Relaxed structures: HfCrAl4

One point defect at a time was put into HfCrAl4: Cr vacancy; N interstitial. The perfect cell has 24 atoms. Its lattice was held, and the atoms relaxed.

HfCrAl4 (Pmma), spin-polarized, relaxed in r2SCAN+rVV10:
{"group": "Pmma", "cell": {"a": 7.586, "b": 3.958, "c": 6.568}, "sites": [["Al", "2a", 0, 0, 0], ["Al", "2f", 0.25, 0.5, 0.0439], ["Al", "4j", 0.0601, 0.5, 0.6837], ["Cr", "2e", 0.25, 0, 0.7844], ["Hf", "2e", 0.25, 0, 0.3743]]}

A neutral Cr vacancy in HfCrAl4 (Pmma), 24-atom cell, spin-polarized, relaxed in r2SCAN:
{"group": "Fmm2", "cell": {"a": 7.932, "b": 15.209, "c": 13.156}, "sites": [["Al", "8b", 0.25, 0.25, 0.4002], ["Al", "8c", 0, 0.1101, 0.3866], ["Al", "8c", 0, 0.1265, 0.8729], ["Al", "8d", 0.2425, 0, 0.8476], ["Al", "16e", 0.2425, 0.1551, 0.7143], ["Al", "16e", 0.246, 0.0939, 0.5308], ["Cr", "4a", 0, 0, 0.9808], ["Cr", "8c", 0, 0.2419, 0.2734], ["Hf", "4a", 0, 0, 0.1873], ["Hf", "4a", 0, 0, 0.6871], ["Hf", "8c", 0, 0.2497, 0.0604]]}

A neutral Cr vacancy in HfCrAl4 (Pmma), 24-atom cell, spin-polarized, relaxed in PBEsol:
{"group": "Fmm2", "cell": {"a": 7.832, "b": 15.197, "c": 13.11}, "sites": [["Al", "8b", 0.25, 0.25, 0.3988], ["Al", "8c", 0, 0.114, 0.3812], ["Al", "8c", 0, 0.1262, 0.8751], ["Al", "8d", 0.2444, 0, 0.8492], ["Al", "16e", 0.2444, 0.1551, 0.7156], ["Al", "16e", 0.2469, 0.0929, 0.5311], ["Cr", "4a", 0, 0, 0.9803], ["Cr", "8c", 0, 0.2456, 0.2705], ["Hf", "4a", 0, 0, 0.1808], ["Hf", "4a", 0, 0, 0.6917], ["Hf", "8c", 0, 0.2492, 0.0641]]}

A neutral Cr vacancy in HfCrAl4 (Pmma), 24-atom cell, spin-polarized, relaxed in r2SCAN+rVV10:
{"group": "Fmm2", "cell": {"a": 7.916, "b": 15.171, "c": 13.135}, "sites": [["Al", "8b", 0.25, 0.25, 0.4003], ["Al", "8c", 0, 0.11, 0.3865], ["Al", "8c", 0, 0.1266, 0.8729], ["Al", "8d", 0.2422, 0, 0.8474], ["Al", "16e", 0.2425, 0.155, 0.7145], ["Al", "16e", 0.2459, 0.0939, 0.5308], ["Cr", "4a", 0, 0, 0.9809], ["Cr", "8c", 0, 0.2418, 0.2733], ["Hf", "4a", 0, 0, 0.1869], ["Hf", "4a", 0, 0, 0.6866], ["Hf", "8c", 0, 0.2495, 0.0608]]}

A neutral N interstitial in HfCrAl4 (Pmma), 24-atom cell, spin-polarized, relaxed in r2SCAN:
25
Lattice="0 3.9662 6.5778 0 -3.9662 6.5778 7.6043 -3.9662 0" pbc="T T T"
Al 4.223 -1.904 2.07
Hf 1.891 0.049 2.502
Hf 5.646 -3.931 4.132
Al 0.423 -1.904 4.504
Al 3.353 -1.904 4.504
Al 0.419 2.062 4.586
Cr 1.901 -3.887 5.171
Cr 1.901 0.079 5.171
Al 5.736 -5.87 6.324
Al 5.658 -1.904 6.306
Al 3.83 -3.941 6.549
Al 3.83 0.134 6.549
Al 7.589 -7.877 6.573
Al 7.589 -3.863 6.573
Al 1.9 -1.904 6.754
Al 1.888 2.062 6.888
Cr 5.7 -3.882 8.008
Cr 5.7 0.075 8.008
N 2.332 -1.904 8.571
Al 4.296 -1.904 8.735
Al 7.127 -1.904 8.658
Al 6.915 -5.87 8.83
Hf 1.891 0.11 9.08
Hf 5.646 -3.843 10.709
Al 3.371 -1.904 11.177

A neutral N interstitial in HfCrAl4 (Pmma), 24-atom cell, spin-polarized, relaxed in PBEsol:
25
Lattice="0 3.9159 6.5548 0 -3.9159 6.5548 7.5987 -3.9159 0" pbc="T T T"
Al 4.231 -1.88 2.065
Hf 1.9 0.009 2.518
Hf 5.656 -3.869 4.097
Al 0.405 -1.88 4.493
Al 3.368 -1.88 4.491
Al 0.451 2.036 4.547
Cr 1.892 -3.808 5.16
Cr 1.892 0.048 5.16
Al 5.724 -5.796 6.291
Al 5.663 -1.88 6.266
Al 3.817 -3.879 6.528
Al 3.817 0.119 6.528
Al 7.588 -7.771 6.565
Al 7.588 -3.82 6.565
Al 1.896 -1.88 6.774
Al 1.888 2.036 6.86
Cr 5.691 -3.828 7.967
Cr 5.691 0.069 7.967
N 2.316 -1.88 8.62
Al 7.119 -1.88 8.63
Al 4.306 -1.88 8.682
Al 6.932 -5.796 8.767
Hf 1.9 0.147 9.073
Hf 5.656 -3.806 10.652
Al 3.295 -1.88 11.082

A neutral N interstitial in HfCrAl4 (Pmma), 24-atom cell, spin-polarized, relaxed in r2SCAN+rVV10:
25
Lattice="0 3.958 6.5676 0 -3.958 6.5676 7.5856 -3.958 0" pbc="T T T"
Al 4.212 -1.9 2.068
Hf 1.885 0.042 2.498
Hf 5.636 -3.92 4.125
Al 0.418 -1.9 4.497
Al 3.348 -1.9 4.499
Al 0.42 2.058 4.578
Cr 1.896 -3.876 5.161
Cr 1.896 0.076 5.161
Al 5.721 -5.858 6.312
Al 5.645 -1.9 6.296
Al 3.819 -3.932 6.54
Al 3.819 0.132 6.54
Al 7.57 -7.861 6.564
Al 7.57 -3.855 6.564
Al 1.893 -1.9 6.745
Al 1.884 2.058 6.875
Cr 5.686 -3.877 7.997
Cr 5.686 0.077 7.997
N 2.32 -1.9 8.564
Al 7.109 -1.9 8.644
Al 4.286 -1.9 8.72
Al 6.911 -5.858 8.81
Hf 1.885 0.116 9.066
Hf 5.636 -3.838 10.693
Al 3.359 -1.9 11.155
